Relaxed structures from a DFT study of Mn at the Σ5 (210)[001] symmetric tilt grain boundary in bcc Mo

They can include metastable forms and reference structures, such as a clean host or a free molecule. Learned potentials proposed many of the starting structures, and made any amorphous part.

A periodic cell (1 Mn and 145 Mo atoms, net moment 2.6 μB), relaxed in r2SCAN with the first 21 atoms held:
146
Lattice="12.6031 0 0 0 7.0453 0 0 0 26.1918" pbc="T T T"
Mo 9.452 1.679 0
Mo 4.401 1.765 0.131
Mo 6.965 1.769 0.29
Mo 2.405 4.184 1.033
Mo 5.536 4.225 1.046
Mo 8.645 4.182 1.039
Mo 11.814 4.15 1.012
Mo 0.781 6.439 1.406
Mo 10.29 6.401 1.434
Mo 7.126 6.347 1.508
Mo 3.927 6.376 1.476
Mo 11.779 6.347 24.684
Mo 2.375 6.376 24.716
Mo 5.52 6.439 24.786
Mo 8.614 6.401 24.758
Mo 0.765 4.225 25.146
Mo 3.897 4.184 25.158
Mo 7.091 4.15 25.18
Mo 10.26 4.182 25.152
Mo 11.94 1.769 25.902
Mo 1.901 1.765 26.061
Mo 11.817 1.421 2.28
Mo 2.424 1.41 2.374
Mo 5.525 1.389 2.487
Mo 8.657 1.393 2.453
Mo 0.81 3.529 3.034
Mo 10.239 3.526 3.042
Mo 3.97 3.537 3.078
Mo 7.088 3.528 3.089
Mo 2.373 5.668 3.71
Mo 5.521 5.657 3.749
Mo 8.676 5.654 3.724
Mo 11.831 5.666 3.667
Mo 0.797 0.696 4.412
Mo 10.261 0.69 4.422
Mo 3.939 0.698 4.458
Mo 7.096 0.696 4.467
Mo 11.824 2.831 5.117
Mo 2.369 2.834 5.153
Mo 5.513 2.839 5.206
Mo 8.669 2.833 5.167
Mo 0.797 4.934 5.825
Mo 10.247 4.935 5.823
Mo 3.938 4.943 5.863
Mo 7.089 4.943 5.861
Mo 11.825 7.043 6.514
Mo 2.365 0.004 6.563
Mo 5.506 0.002 6.595
Mo 8.665 0.003 6.554
Mo 10.243 2.103 7.242
Mo 0.793 2.104 7.251
Mo 3.932 2.112 7.289
Mo 7.085 2.113 7.284
Mo 8.663 4.215 7.938
Mo 11.819 4.209 7.907
Mo 2.362 4.213 7.963
Mo 5.506 4.22 7.998
Mo 0.792 6.351 8.65
Mo 10.237 6.352 8.637
Mo 3.93 6.355 8.698
Mo 7.072 6.359 8.682
Mo 2.356 1.389 9.435
Mo 5.498 1.383 9.444
Mo 8.655 1.396 9.386
Mo 11.812 1.391 9.354
Mo 0.762 3.51 10.03
Mo 10.244 3.516 10.014
Mo 3.916 3.524 10.072
Mo 7.092 3.523 10.064
Mo 11.81 5.654 10.615
Mo 2.305 5.622 10.739
Mo 8.677 5.654 10.651
Mo 5.502 5.628 10.828
Mo 0.792 0.641 11.622
Mo 10.208 0.699 11.604
Mo 3.937 0.585 11.714
Mo 7.035 0.647 11.669
Mn 2.328 2.756 12.025
Mo 11.815 2.813 12.047
Mo 5.51 2.894 12.08
Mo 8.691 2.865 12.061
Mo 10.382 5.28 12.815
Mo 0.343 5.29 12.969
Mo 7.889 5.367 13.101
Mo 2.838 5.159 13.218
Mo 5.398 5.274 13.387
Mo 3.963 2.795 14.128
Mo 0.838 2.857 14.106
Mo 7.066 2.867 14.132
Mo 10.237 2.9 14.105
Mo 11.813 0.618 14.491
Mo 2.349 0.674 14.518
Mo 8.713 0.651 14.533
Mo 5.55 0.705 14.595
Mo 10.235 5.63 15.379
Mo 0.855 5.643 15.454
Mo 3.945 5.668 15.546
Mo 7.085 5.657 15.551
Mo 2.393 3.505 16.136
Mo 8.658 3.521 16.141
Mo 11.838 3.521 16.104
Mo 5.509 3.521 16.179
Mo 0.792 1.388 16.769
Mo 3.944 1.393 16.823
Mo 7.1 1.395 16.823
Mo 10.248 1.383 16.759
Mo 2.365 6.353 17.52
Mo 8.678 6.356 17.525
Mo 11.819 6.355 17.489
Mo 5.521 6.354 17.554
Mo 0.793 4.214 18.213
Mo 10.245 4.218 18.207
Mo 3.945 4.215 18.27
Mo 7.096 4.216 18.275
Mo 2.364 2.107 18.922
Mo 8.665 2.112 18.927
Mo 11.812 2.114 18.896
Mo 5.518 2.107 18.953
Mo 0.784 0.003 19.61
Mo 10.235 0.002 19.609
Mo 3.941 0.002 19.659
Mo 7.093 0.003 19.67
Mo 2.362 4.942 20.345
Mo 11.81 4.944 20.321
Mo 5.517 4.937 20.375
Mo 8.664 4.938 20.353
Mo 0.779 2.836 20.995
Mo 10.231 2.836 21.007
Mo 3.933 2.834 21.054
Mo 7.085 2.832 21.073
Mo 2.362 0.696 21.745
Mo 11.805 0.697 21.719
Mo 5.511 0.695 21.785
Mo 8.65 0.695 21.758
Mo 0.78 5.656 22.447
Mo 3.934 5.663 22.495
Mo 7.082 5.67 22.521
Mo 10.23 5.658 22.46
Mo 2.333 3.534 23.123
Mo 8.67 3.531 23.14
Mo 11.817 3.53 23.098
Mo 5.498 3.527 23.161
Mo 0.771 1.387 23.707
Mo 10.245 1.397 23.735
Mo 3.877 1.407 23.821
Mo 7.089 1.423 23.913

A slab (1 Mn and 146 Mo atoms, net moment 3.9 μB), relaxed in r2SCAN with the first 21 atoms held:
147
Lattice="12.6031 0 0 0 7.0453 0 0 0 38.36" pbc="T T F"
Mo 2.376 6.385 17.696
Mo 5.518 6.445 17.735
Mo 8.611 6.407 17.716
Mo 11.773 6.369 17.674
Mo 0.765 4.234 18.107
Mo 3.894 4.19 18.112
Mo 7.087 4.167 18.13
Mo 10.257 4.192 18.113
Mo 11.947 1.785 18.876
Mo 1.913 1.766 19.008
Mo 9.458 1.677 19.153
Mo 4.397 1.759 19.28
Mo 6.964 1.787 19.431
Mo 2.398 4.194 20.187
Mo 5.528 4.236 20.19
Mo 8.638 4.195 20.188
Mo 11.805 4.174 20.171
Mo 0.776 6.447 20.563
Mo 3.915 6.391 20.597
Mo 7.118 6.372 20.633
Mo 10.282 6.41 20.575
Mo 5.481 4.863 6.501
Mo 8.651 4.861 6.497
Mo 0.768 2.693 7.139
Mo 3.972 2.865 7.113
Mo 7.067 2.87 7.06
Mo 10.162 2.868 7.109
Mo 2.329 0.792 7.703
Mo 5.486 0.787 7.721
Mo 8.65 0.786 7.717
Mo 11.809 0.794 7.7
Mo 7.067 5.639 8.32
Mo 3.933 5.657 8.335
Mo 10.203 5.659 8.33
Mo 0.767 5.75 8.42
Mo 2.341 3.553 9.048
Mo 11.796 3.554 9.044
Mo 5.494 3.531 9.12
Mo 8.642 3.53 9.116
Mo 0.767 1.428 9.794
Mo 3.904 1.417 9.778
Mo 7.067 1.398 9.782
Mo 10.232 1.417 9.771
Mo 2.331 6.349 10.46
Mo 8.656 6.35 10.497
Mo 5.479 6.35 10.503
Mo 11.806 6.35 10.455
Mo 0.767 4.24 11.177
Mo 3.912 4.248 11.189
Mo 10.224 4.249 11.18
Mo 7.067 4.25 11.216
Mo 2.347 2.129 11.891
Mo 5.497 2.129 11.915
Mo 8.637 2.128 11.91
Mo 11.792 2.128 11.886
Mo 0.77 0.018 12.575
Mo 3.926 0.021 12.603
Mo 7.065 0.027 12.628
Mo 10.208 0.02 12.59
Mo 2.346 4.964 13.306
Mo 5.496 4.954 13.329
Mo 8.637 4.955 13.322
Mo 11.792 4.964 13.296
Mo 0.768 2.857 13.96
Mo 3.921 2.855 13.999
Mo 7.067 2.85 14.027
Mo 10.214 2.857 13.978
Mo 2.351 0.713 14.714
Mo 5.496 0.711 14.736
Mo 8.633 0.708 14.724
Mo 11.792 0.712 14.699
Mo 0.769 5.675 15.411
Mo 3.923 5.681 15.441
Mo 10.214 5.675 15.427
Mo 7.065 5.685 15.47
Mo 5.485 3.545 16.111
Mo 8.659 3.547 16.102
Mo 2.324 3.555 16.086
Mo 11.808 3.551 16.071
Mo 0.764 1.407 16.667
Mo 10.239 1.411 16.7
Mo 3.874 1.421 16.77
Mo 7.082 1.432 16.865
Mo 11.808 1.435 21.446
Mo 2.417 1.423 21.525
Mo 5.528 1.408 21.632
Mo 8.655 1.413 21.604
Mo 0.802 3.542 22.18
Mo 7.088 3.549 22.225
Mo 10.235 3.55 22.194
Mo 3.967 3.555 22.211
Mo 11.83 5.686 22.835
Mo 2.367 5.682 22.859
Mo 5.522 5.677 22.888
Mo 8.68 5.678 22.877
Mo 0.795 0.712 23.562
Mo 3.938 0.712 23.583
Mo 7.102 0.714 23.603
Mo 10.264 0.709 23.569
Mo 2.369 2.857 24.298
Mo 5.523 2.862 24.339
Mo 8.679 2.858 24.325
Mo 11.829 2.856 24.28
Mo 0.795 4.95 24.963
Mo 3.943 4.961 24.99
Mo 7.101 4.959 24.994
Mo 10.257 4.956 24.979
Mo 2.365 0.03 25.694
Mo 5.521 0.028 25.722
Mo 8.682 0.026 25.715
Mo 11.83 0.031 25.68
Mo 0.797 2.131 26.389
Mo 3.944 2.124 26.399
Mo 7.101 2.134 26.421
Mo 10.255 2.123 26.392
Mo 2.372 4.253 27.103
Mo 5.526 4.256 27.121
Mo 8.675 4.255 27.115
Mo 11.825 4.251 27.096
Mo 0.796 6.342 27.798
Mo 10.25 6.349 27.811
Mo 3.949 6.35 27.819
Mo 7.101 6.35 27.81
Mo 2.376 1.413 28.539
Mo 5.53 1.426 28.541
Mo 8.671 1.425 28.536
Mo 11.823 1.412 28.534
Mo 0.798 3.532 29.188
Mo 3.947 3.528 29.189
Mo 10.252 3.527 29.183
Mo 7.1 3.558 29.249
Mo 5.51 5.697 29.943
Mo 8.69 5.696 29.939
Mo 2.369 5.657 29.984
Mo 11.83 5.655 29.98
Mo 7.1 0.729 30.601
Mo 0.797 0.782 30.576
Mo 3.942 0.8 30.604
Mo 10.257 0.799 30.598
Mo 5.5 2.851 31.234
Mo 8.7 2.85 31.231
Mo 2.361 2.885 31.279
Mo 11.837 2.883 31.275
Mo 0.795 4.817 31.839
Mo 3.993 4.837 31.816
Mo 10.207 4.837 31.813
Mn 7.101 4.99 32.038

A slab (1 Mn and 145 Mo atoms, net moment 3.9 μB), relaxed in r2SCAN with the first 21 atoms held:
146
Lattice="12.6031 0 0 0 7.0453 0 0 0 38.36" pbc="T T F"
Mo 2.376 6.385 17.696
Mo 5.518 6.445 17.735
Mo 8.611 6.407 17.716
Mo 11.773 6.369 17.674
Mo 0.765 4.234 18.107
Mo 3.894 4.19 18.112
Mo 7.087 4.167 18.13
Mo 10.257 4.192 18.113
Mo 11.947 1.785 18.876
Mo 1.913 1.766 19.008
Mo 9.458 1.677 19.153
Mo 4.397 1.759 19.28
Mo 6.964 1.787 19.431
Mo 2.398 4.194 20.187
Mo 5.528 4.236 20.19
Mo 8.638 4.195 20.188
Mo 11.805 4.174 20.171
Mo 0.776 6.447 20.563
Mo 3.915 6.391 20.597
Mo 7.118 6.372 20.633
Mo 10.282 6.41 20.575
Mo 5.481 4.863 6.501
Mo 8.651 4.861 6.497
Mo 0.768 2.692 7.139
Mo 3.972 2.865 7.113
Mo 7.067 2.87 7.06
Mo 10.162 2.868 7.109
Mo 2.329 0.792 7.703
Mo 5.486 0.786 7.721
Mo 8.65 0.785 7.717
Mo 11.809 0.793 7.7
Mo 7.067 5.638 8.32
Mo 3.933 5.657 8.335
Mo 10.203 5.659 8.33
Mo 0.767 5.75 8.42
Mo 2.341 3.552 9.048
Mo 11.796 3.554 9.044
Mo 5.494 3.53 9.12
Mo 8.642 3.529 9.116
Mo 0.767 1.428 9.795
Mo 3.904 1.416 9.778
Mo 7.067 1.398 9.782
Mo 10.232 1.416 9.771
Mo 2.331 6.349 10.46
Mo 5.479 6.349 10.503
Mo 8.656 6.349 10.497
Mo 11.806 6.35 10.455
Mo 0.767 4.24 11.177
Mo 3.912 4.248 11.189
Mo 7.067 4.25 11.216
Mo 10.224 4.249 11.18
Mo 2.347 2.128 11.891
Mo 5.497 2.128 11.915
Mo 8.637 2.127 11.91
Mo 11.792 2.127 11.886
Mo 0.77 0.017 12.575
Mo 3.926 0.021 12.604
Mo 7.066 0.026 12.629
Mo 10.208 0.02 12.59
Mo 2.347 4.963 13.306
Mo 5.496 4.954 13.329
Mo 8.637 4.955 13.322
Mo 11.793 4.964 13.296
Mo 7.067 2.85 14.027
Mo 0.768 2.857 13.96
Mo 3.921 2.854 13.999
Mo 10.214 2.856 13.978
Mo 2.351 0.713 14.714
Mo 5.496 0.71 14.736
Mo 8.633 0.707 14.724
Mo 11.792 0.712 14.699
Mo 0.769 5.675 15.411
Mo 3.923 5.68 15.441
Mo 10.214 5.675 15.427
Mo 7.066 5.685 15.47
Mo 5.486 3.544 16.111
Mo 8.659 3.546 16.102
Mo 2.324 3.554 16.086
Mo 11.808 3.55 16.071
Mo 0.764 1.406 16.666
Mo 10.239 1.411 16.7
Mo 3.875 1.42 16.77
Mo 7.082 1.432 16.865
Mo 11.808 1.439 21.442
Mo 2.416 1.424 21.522
Mo 5.528 1.41 21.631
Mo 8.657 1.416 21.605
Mo 0.801 3.549 22.186
Mo 3.968 3.558 22.215
Mo 7.09 3.553 22.229
Mo 10.234 3.555 22.197
Mo 11.829 5.692 22.835
Mo 2.369 5.686 22.853
Mo 5.522 5.68 22.884
Mo 8.68 5.682 22.878
Mo 0.794 0.717 23.562
Mo 3.94 0.716 23.584
Mo 7.101 0.718 23.603
Mo 10.262 0.716 23.572
Mo 2.37 2.861 24.292
Mo 5.522 2.868 24.336
Mo 8.679 2.861 24.327
Mo 11.827 2.858 24.279
Mo 0.795 4.959 24.967
Mo 3.944 4.969 24.99
Mo 7.103 4.969 25
Mo 10.256 4.964 24.983
Mo 2.368 0.036 25.686
Mo 5.522 0.031 25.715
Mo 8.686 0.026 25.718
Mo 11.831 0.031 25.683
Mo 0.797 2.138 26.384
Mo 3.943 2.134 26.395
Mo 7.103 2.137 26.416
Mo 10.254 2.137 26.409
Mo 2.369 4.26 27.093
Mo 5.531 4.259 27.125
Mo 8.676 4.255 27.121
Mo 11.821 4.257 27.096
Mo 0.789 6.359 27.783
Mo 3.955 6.357 27.826
Mo 7.104 6.357 27.827
Mo 10.242 6.358 27.823
Mo 2.372 1.416 28.527
Mo 5.539 1.426 28.53
Mo 8.672 1.43 28.517
Mo 11.815 1.429 28.522
Mo 0.802 3.541 29.172
Mo 3.948 3.535 29.192
Mo 10.246 3.554 29.248
Mo 7.101 3.567 29.253
Mo 8.646 5.735 29.914
Mo 11.867 5.684 29.928
Mo 2.394 5.656 29.979
Mo 5.518 5.682 29.969
Mo 0.815 0.804 30.575
Mo 3.961 0.812 30.599
Mo 7.097 0.775 30.586
Mo 10.238 0.772 30.61
Mo 8.693 2.771 31.168
Mo 5.47 2.869 31.188
Mo 11.863 2.851 31.232
Mo 2.364 2.885 31.255
Mo 0.736 4.83 31.81
Mo 3.925 4.885 31.804
Mn 10.301 4.999 31.956

A slab (1 Mn and 145 Mo atoms, net moment 4 μB), relaxed in r2SCAN with the first 21 atoms held:
146
Lattice="12.6031 0 0 0 7.0453 0 0 0 38.36" pbc="T T F"
Mo 2.376 6.385 17.696
Mo 5.518 6.445 17.735
Mo 8.611 6.407 17.716
Mo 11.773 6.369 17.674
Mo 0.765 4.234 18.107
Mo 3.894 4.19 18.112
Mo 7.087 4.167 18.13
Mo 10.257 4.192 18.113
Mo 11.947 1.785 18.876
Mo 1.913 1.766 19.008
Mo 9.458 1.677 19.153
Mo 4.397 1.759 19.28
Mo 6.964 1.787 19.431
Mo 2.398 4.194 20.187
Mo 5.528 4.236 20.19
Mo 8.638 4.195 20.188
Mo 11.805 4.174 20.171
Mo 0.776 6.447 20.563
Mo 3.915 6.391 20.597
Mo 7.118 6.372 20.633
Mo 10.282 6.41 20.575
Mo 5.481 4.861 6.5
Mo 8.65 4.86 6.497
Mo 0.768 2.691 7.139
Mo 3.972 2.864 7.113
Mo 7.067 2.869 7.06
Mo 10.162 2.866 7.109
Mo 2.328 0.791 7.703
Mo 5.485 0.785 7.721
Mo 8.649 0.784 7.716
Mo 11.809 0.792 7.7
Mo 7.066 5.637 8.32
Mo 3.933 5.656 8.335
Mo 10.202 5.657 8.33
Mo 0.767 5.748 8.42
Mo 2.341 3.551 9.048
Mo 11.796 3.553 9.044
Mo 5.493 3.529 9.12
Mo 8.641 3.528 9.116
Mo 0.767 1.427 9.794
Mo 3.904 1.415 9.778
Mo 7.067 1.397 9.782
Mo 10.232 1.415 9.771
Mo 2.331 6.348 10.459
Mo 5.479 6.348 10.503
Mo 8.655 6.348 10.497
Mo 11.806 6.349 10.455
Mo 0.767 4.239 11.176
Mo 3.911 4.247 11.189
Mo 7.066 4.249 11.216
Mo 10.224 4.248 11.18
Mo 2.346 2.127 11.891
Mo 5.497 2.127 11.915
Mo 8.636 2.127 11.91
Mo 11.791 2.126 11.886
Mo 0.77 0.017 12.575
Mo 3.926 0.02 12.604
Mo 7.065 0.026 12.628
Mo 10.208 0.019 12.59
Mo 2.346 4.963 13.306
Mo 5.496 4.953 13.329
Mo 8.637 4.954 13.322
Mo 11.792 4.963 13.296
Mo 7.067 2.849 14.026
Mo 0.768 2.856 13.96
Mo 3.921 2.854 13.999
Mo 10.214 2.856 13.978
Mo 2.351 0.712 14.714
Mo 5.496 0.71 14.736
Mo 8.633 0.707 14.725
Mo 11.792 0.712 14.699
Mo 0.769 5.675 15.411
Mo 3.923 5.68 15.441
Mo 10.214 5.674 15.427
Mo 7.065 5.684 15.47
Mo 5.485 3.544 16.111
Mo 8.659 3.546 16.103
Mo 2.324 3.554 16.085
Mo 11.808 3.55 16.071
Mo 0.764 1.406 16.666
Mo 10.239 1.411 16.7
Mo 3.874 1.421 16.77
Mo 7.082 1.431 16.866
Mo 11.809 1.437 21.442
Mo 2.418 1.423 21.523
Mo 5.529 1.41 21.632
Mo 8.657 1.415 21.605
Mo 0.803 3.544 22.18
Mo 7.088 3.548 22.228
Mo 3.967 3.559 22.217
Mo 10.235 3.555 22.201
Mo 11.829 5.688 22.836
Mo 2.368 5.683 22.86
Mo 5.523 5.677 22.885
Mo 8.679 5.679 22.874
Mo 0.795 0.715 23.566
Mo 3.941 0.712 23.582
Mo 7.102 0.715 23.608
Mo 10.262 0.71 23.57
Mo 2.369 2.855 24.296
Mo 5.525 2.864 24.339
Mo 8.678 2.86 24.325
Mo 11.829 2.854 24.278
Mo 0.795 4.95 24.959
Mo 3.944 4.968 25.001
Mo 7.102 4.961 24.994
Mo 10.256 4.963 24.991
Mo 2.364 0.027 25.695
Mo 5.524 0.026 25.718
Mo 8.682 0.025 25.71
Mo 11.833 0.028 25.681
Mo 0.797 2.144 26.402
Mo 3.943 2.121 26.398
Mo 7.102 2.135 26.419
Mo 10.257 2.121 26.392
Mo 2.37 4.254 27.098
Mo 5.527 4.252 27.126
Mo 8.675 4.251 27.119
Mo 11.828 4.252 27.091
Mo 7.101 6.345 27.824
Mo 0.797 6.354 27.769
Mo 3.956 6.357 27.84
Mo 10.244 6.356 27.833
Mo 2.371 1.419 28.526
Mo 5.534 1.421 28.534
Mo 8.669 1.42 28.529
Mo 11.828 1.419 28.522
Mo 3.95 3.529 29.182
Mo 10.25 3.529 29.177
Mo 0.799 3.566 29.231
Mo 7.1 3.57 29.253
Mo 2.393 5.674 29.937
Mo 11.808 5.673 29.933
Mo 5.531 5.674 29.972
Mo 8.67 5.674 29.968
Mo 0.798 0.728 30.576
Mo 3.968 0.839 30.622
Mo 7.1 0.762 30.561
Mo 10.232 0.838 30.617
Mo 2.362 2.842 31.233
Mo 5.485 2.849 31.205
Mo 8.717 2.846 31.202
Mo 11.838 2.839 31.23
Mo 3.868 4.852 31.781
Mo 10.334 4.854 31.776
Mn 0.797 5.002 32.042

A slab (1 Mn and 145 Mo atoms, net moment 3.9 μB), relaxed in r2SCAN with the first 21 atoms held:
146
Lattice="12.6031 0 0 0 7.0453 0 0 0 38.36" pbc="T T F"
Mo 2.376 6.385 17.696
Mo 5.518 6.445 17.735
Mo 8.611 6.407 17.716
Mo 11.773 6.369 17.674
Mo 0.765 4.234 18.107
Mo 3.894 4.19 18.112
Mo 7.087 4.167 18.13
Mo 10.257 4.192 18.113
Mo 11.947 1.785 18.876
Mo 1.913 1.766 19.008
Mo 9.458 1.677 19.153
Mo 4.397 1.759 19.28
Mo 6.964 1.787 19.431
Mo 2.398 4.194 20.187
Mo 5.528 4.236 20.19
Mo 8.638 4.195 20.188
Mo 11.805 4.174 20.171
Mo 0.776 6.447 20.563
Mo 3.915 6.391 20.597
Mo 7.118 6.372 20.633
Mo 10.282 6.41 20.575
Mo 5.496 4.85 6.522
Mo 3.956 2.843 7.117
Mo 7.032 2.84 7.118
Mo 0.785 2.714 7.157
Mo 10.196 2.712 7.16
Mo 2.335 0.764 7.728
Mo 5.492 0.831 7.701
Mo 8.649 0.763 7.736
Mo 11.793 0.804 7.704
Mo 3.942 5.635 8.331
Mo 7.045 5.632 8.334
Mo 0.786 5.736 8.409
Mo 10.198 5.734 8.414
Mo 11.793 3.548 9.029
Mo 5.493 3.533 9.128
Mo 2.335 3.559 9.05
Mo 8.65 3.557 9.058
Mo 0.759 1.421 9.799
Mo 3.908 1.411 9.786
Mo 7.078 1.409 9.792
Mo 10.223 1.42 9.805
Mo 11.793 6.349 10.443
Mo 8.651 6.348 10.486
Mo 2.333 6.35 10.477
Mo 5.494 6.35 10.47
Mo 0.763 4.237 11.174
Mo 3.913 4.246 11.199
Mo 7.074 4.244 11.208
Mo 10.22 4.237 11.182
Mo 2.348 2.135 11.894
Mo 5.494 2.123 11.917
Mo 8.639 2.134 11.902
Mo 11.792 2.125 11.892
Mo 0.772 0.014 12.583
Mo 3.924 0.02 12.61
Mo 7.067 0.021 12.626
Mo 10.208 0.013 12.591
Mo 2.347 4.963 13.309
Mo 5.495 4.961 13.316
Mo 8.638 4.957 13.321
Mo 11.792 4.968 13.288
Mo 0.769 2.857 13.964
Mo 3.92 2.854 14.004
Mo 7.066 2.853 14.026
Mo 10.213 2.853 13.982
Mo 2.351 0.713 14.708
Mo 5.496 0.711 14.735
Mo 8.632 0.71 14.723
Mo 11.792 0.713 14.703
Mo 0.769 5.673 15.416
Mo 3.922 5.681 15.447
Mo 10.214 5.675 15.427
Mo 7.066 5.687 15.474
Mo 5.487 3.549 16.103
Mo 8.659 3.547 16.102
Mo 2.324 3.553 16.083
Mo 11.807 3.552 16.069
Mo 0.765 1.404 16.671
Mo 10.238 1.41 16.701
Mo 3.876 1.421 16.773
Mo 7.081 1.435 16.866
Mo 11.808 1.436 21.446
Mo 2.417 1.424 21.525
Mo 5.528 1.409 21.633
Mo 8.655 1.415 21.604
Mo 0.802 3.544 22.181
Mo 3.966 3.557 22.212
Mo 7.088 3.551 22.226
Mo 10.235 3.551 22.195
Mo 11.83 5.688 22.835
Mo 2.367 5.684 22.858
Mo 5.522 5.679 22.888
Mo 8.68 5.68 22.877
Mo 0.795 0.714 23.562
Mo 3.938 0.714 23.583
Mo 7.101 0.717 23.604
Mo 10.264 0.712 23.57
Mo 2.369 2.86 24.298
Mo 5.523 2.865 24.34
Mo 8.679 2.861 24.325
Mo 11.828 2.859 24.28
Mo 0.795 4.954 24.964
Mo 3.942 4.965 24.991
Mo 7.101 4.963 24.994
Mo 10.256 4.96 24.98
Mo 2.365 0.034 25.695
Mo 5.521 0.032 25.723
Mo 8.682 0.03 25.715
Mo 11.83 0.034 25.68
Mo 0.796 2.135 26.39
Mo 3.943 2.128 26.4
Mo 7.101 2.138 26.422
Mo 10.255 2.127 26.393
Mo 2.372 4.257 27.104
Mo 5.526 4.261 27.122
Mo 8.675 4.26 27.115
Mo 11.825 4.256 27.096
Mo 0.796 6.346 27.799
Mo 3.948 6.355 27.82
Mo 7.1 6.355 27.81
Mo 10.25 6.353 27.812
Mo 2.375 1.418 28.54
Mo 5.53 1.431 28.542
Mo 8.671 1.43 28.537
Mo 11.822 1.416 28.534
Mo 0.798 3.537 29.189
Mo 3.946 3.533 29.189
Mo 10.252 3.532 29.184
Mo 7.099 3.564 29.249
Mo 5.509 5.702 29.944
Mo 8.69 5.7 29.94
Mo 2.368 5.662 29.984
Mo 11.83 5.66 29.981
Mo 7.099 0.735 30.601
Mo 0.797 0.786 30.577
Mo 3.941 0.806 30.605
Mo 10.256 0.805 30.599
Mo 5.5 2.857 31.235
Mo 8.7 2.856 31.233
Mo 2.36 2.89 31.279
Mo 11.836 2.888 31.276
Mo 0.795 4.825 31.839
Mo 3.993 4.84 31.818
Mo 10.206 4.841 31.814
Mn 7.101 4.996 32.039

A slab (1 Mn and 145 Mo atoms, net moment 3.9 μB), relaxed in r2SCAN with the first 21 atoms held:
146
Lattice="12.6031 0 0 0 7.0453 0 0 0 38.36" pbc="T T F"
Mo 2.376 6.385 17.696
Mo 5.518 6.445 17.735
Mo 8.611 6.407 17.716
Mo 11.773 6.369 17.674
Mo 0.765 4.234 18.107
Mo 3.894 4.19 18.112
Mo 7.087 4.167 18.13
Mo 10.257 4.192 18.113
Mo 11.947 1.785 18.876
Mo 1.913 1.766 19.008
Mo 9.458 1.677 19.153
Mo 4.397 1.759 19.28
Mo 6.964 1.787 19.431
Mo 2.398 4.194 20.187
Mo 5.528 4.236 20.19
Mo 8.638 4.195 20.188
Mo 11.805 4.174 20.171
Mo 0.776 6.447 20.563
Mo 3.915 6.391 20.597
Mo 7.118 6.372 20.633
Mo 10.282 6.41 20.575
Mn 8.618 4.989 6.334
Mo 5.556 4.859 6.518
Mo 0.774 2.691 7.146
Mo 3.963 2.849 7.112
Mo 7.046 2.834 7.085
Mo 10.184 2.77 7.136
Mo 8.647 0.741 7.707
Mo 2.333 0.779 7.718
Mo 5.467 0.825 7.71
Mo 11.809 0.788 7.706
Mo 3.924 5.645 8.339
Mo 0.779 5.736 8.413
Mo 7.026 5.658 8.373
Mo 10.233 5.695 8.381
Mo 2.339 3.554 9.046
Mo 11.794 3.551 9.034
Mo 5.491 3.536 9.13
Mo 8.65 3.553 9.057
Mo 0.762 1.421 9.801
Mo 3.906 1.419 9.783
Mo 7.074 1.414 9.788
Mo 10.228 1.418 9.785
Mo 2.337 6.35 10.465
Mo 5.486 6.353 10.487
Mo 8.652 6.353 10.496
Mo 11.802 6.351 10.456
Mo 0.764 4.239 11.176
Mo 3.913 4.245 11.197
Mo 7.072 4.248 11.214
Mo 10.221 4.244 11.18
Mo 2.346 2.134 11.894
Mo 5.497 2.128 11.915
Mo 8.639 2.138 11.895
Mo 11.791 2.128 11.888
Mo 0.77 0.016 12.584
Mo 3.923 0.022 12.609
Mo 7.066 0.024 12.627
Mo 10.207 0.016 12.588
Mo 2.346 4.965 13.308
Mo 5.496 4.96 13.32
Mo 8.638 4.957 13.32
Mo 11.792 4.967 13.29
Mo 0.769 2.858 13.965
Mo 3.92 2.856 14.004
Mo 7.067 2.851 14.028
Mo 10.214 2.854 13.979
Mo 2.351 0.715 14.711
Mo 5.496 0.713 14.735
Mo 8.633 0.712 14.721
Mo 11.792 0.714 14.7
Mo 0.769 5.675 15.416
Mo 3.922 5.682 15.447
Mo 10.214 5.676 15.426
Mo 7.066 5.688 15.473
Mo 5.487 3.549 16.105
Mo 8.659 3.548 16.102
Mo 2.324 3.554 16.083
Mo 11.806 3.552 16.068
Mo 0.765 1.405 16.669
Mo 10.237 1.411 16.702
Mo 3.876 1.421 16.772
Mo 7.081 1.435 16.868
Mo 11.807 1.435 21.444
Mo 2.417 1.422 21.523
Mo 5.529 1.409 21.633
Mo 8.655 1.415 21.606
Mo 0.802 3.542 22.181
Mo 7.088 3.549 22.226
Mo 3.967 3.556 22.212
Mo 10.234 3.551 22.196
Mo 11.829 5.687 22.835
Mo 2.368 5.682 22.859
Mo 5.521 5.677 22.888
Mo 8.68 5.678 22.877
Mo 0.795 0.711 23.564
Mo 3.939 0.712 23.582
Mo 7.102 0.714 23.604
Mo 10.263 0.71 23.569
Mo 2.37 2.856 24.297
Mo 5.522 2.863 24.341
Mo 8.68 2.859 24.326
Mo 11.828 2.854 24.279
Mo 0.795 4.948 24.959
Mo 3.942 4.964 24.992
Mo 7.101 4.962 24.993
Mo 10.257 4.959 24.982
Mo 2.364 0.029 25.695
Mo 5.521 0.026 25.722
Mo 8.682 0.025 25.714
Mo 11.832 0.029 25.68
Mo 0.797 2.135 26.387
Mo 3.942 2.124 26.401
Mo 7.101 2.132 26.417
Mo 10.257 2.123 26.395
Mo 2.371 4.254 27.1
Mo 5.529 4.255 27.125
Mo 8.672 4.253 27.118
Mo 11.826 4.253 27.092
Mo 0.796 6.348 27.771
Mo 7.101 6.346 27.824
Mo 3.958 6.352 27.829
Mo 10.241 6.35 27.822
Mo 2.376 1.409 28.536
Mo 5.535 1.426 28.535
Mo 8.666 1.425 28.53
Mo 11.822 1.407 28.531
Mo 0.798 3.533 29.183
Mo 3.951 3.527 29.197
Mo 10.248 3.527 29.192
Mo 7.1 3.569 29.246
Mo 2.378 5.656 29.972
Mo 5.527 5.699 29.958
Mo 8.673 5.698 29.953
Mo 11.82 5.655 29.968
Mo 0.797 0.771 30.572
Mo 3.968 0.805 30.61
Mo 7.1 0.767 30.575
Mo 10.231 0.804 30.605
Mo 5.474 2.874 31.192
Mo 8.726 2.873 31.19
Mo 2.351 2.885 31.272
Mo 11.846 2.882 31.269
Mo 3.91 4.893 31.801
Mo 10.29 4.894 31.797
Mo 0.795 4.777 31.854
